Relaxed structures from a DFT study of gaseous TaF4(OiPr); name: tetrafluoro(isopropoxo)tantalum

They can include metastable forms and fragments. An ion may have rearranged or come apart. Learned potentials proposed many of the starting structures.

The neutral form of TaF4(OiPr) (3 C, 4 F, 7 H, 1 O and 1 Ta atoms, singlet), relaxed in ωB97X-D3(BJ):
16
pbc="F F F"
Ta 1.749 -1.384 0.438
F 0.578 -2.374 1.548
F 1.374 -2.672 -0.875
F 3.248 -0.91 -0.611
F 2.872 -1.246 1.935
C -0.587 1.326 -1.359
C -0.437 0.933 0.101
C -1.625 0.169 0.661
O 0.741 0.118 0.231
H 0.317 1.838 -1.72
H -1.445 2.005 -1.478
H -0.76 0.433 -1.981
H -0.239 1.828 0.714
H -2.525 0.802 0.63
H -1.817 -0.737 0.064
H -1.444 -0.132 1.703

The cation of TaF4(OiPr) (3 C, 4 F, 7 H, 1 O and 1 Ta atoms, charge +1, doublet), relaxed in ωB97X-D3(BJ):
16
pbc="F F F"
Ta 1.837 -1.437 -0.169
F 0.188 -2.203 -0.455
F 2.74 -2.741 -1.077
F 2.477 -0.068 -1.209
F 2.591 -1.673 1.474
C -0.622 1.111 -1.111
C -0.339 0.923 0.36
C -1.615 0.242 1.147
O 0.675 0.107 0.677
H 0.252 1.574 -1.597
H -1.485 1.777 -1.251
H -0.844 0.152 -1.605
H -0.246 1.858 0.956
H -2.427 0.965 0.985
H -1.813 -0.723 0.664
H -1.371 0.134 2.21

The anion of TaF4(OiPr) (3 C, 4 F, 7 H, 1 O and 1 Ta atoms, charge -1, doublet), relaxed in ωB97X-D3(BJ):
16
pbc="F F F"
Ta -1.218 -1.584 1.255
F -1.678 -1.532 3.139
F -0.868 -2.4 -0.497
F 0.637 -1.697 1.888
F -3.047 -2.167 0.973
C 1.299 1.394 0.302
C 0.428 0.329 -0.36
C -0.01 0.718 -1.77
O -0.724 0.117 0.438
H 2.215 1.584 -0.286
H 0.738 2.34 0.395
H 1.59 1.06 1.309
H 1.013 -0.607 -0.424
H 0.861 0.883 -2.428
H -0.629 -0.085 -2.197
H -0.609 1.645 -1.739

The neutral form of TaF3(OiPr) (3 C, 3 F, 7 H, 1 O and 1 Ta atoms, doublet), relaxed in ωB97X-D3(BJ):
15
pbc="F F F"
Ta -0.822 -2.076 -0.831
F -1.856 -2.694 0.617
F -0.886 -1.964 -2.712
F 0.326 -3.577 -0.82
C 1.096 1.148 -0.657
C -0.224 0.923 0.067
C -0.073 0.809 1.577
O -0.84 -0.263 -0.433
H 0.939 1.191 -1.745
H 1.799 0.328 -0.434
H 1.558 2.093 -0.333
H -0.919 1.745 -0.173
H -1.046 0.61 2.05
H 0.335 1.741 1.995
H 0.615 -0.014 1.832

The cation of TaF3(OiPr) (3 C, 3 F, 7 H, 1 O and 1 Ta atoms, charge +1, singlet), relaxed in ωB97X-D3(BJ):
15
pbc="F F F"
Ta -1.035 -2.118 -0.86
F -0.568 -3.314 0.44
F -2.844 -2.124 -1.119
F -0.166 -2.501 -2.422
C 1.18 1.168 -0.668
C -0.077 0.855 0.112
C 0.082 0.8 1.615
O -0.549 -0.496 -0.334
H 1.003 1.134 -1.753
H 1.995 0.477 -0.404
H 1.504 2.188 -0.412
H -0.91 1.51 -0.183
H -0.859 0.521 2.112
H 0.365 1.802 1.971
H 0.879 0.098 1.906

The anion of TaF3(OiPr) (3 C, 3 F, 7 H, 1 O and 1 Ta atoms, charge -1, singlet), relaxed in ωB97X-D3(BJ):
15
pbc="F F F"
Ta -0.828 -2.152 -0.93
F -2.5 -2.565 -0.071
F 0.847 -1.832 -1.838
F -0.843 -3.899 -1.751
C 0.987 1.161 -0.66
C -0.245 0.838 0.187
C 0.063 0.89 1.685
O -0.756 -0.413 -0.143
H 0.737 1.1 -1.729
H 1.78 0.421 -0.467
H 1.368 2.172 -0.433
H -1.026 1.597 -0.03
H -0.84 0.643 2.265
H 0.417 1.891 1.985
H 0.84 0.147 1.931
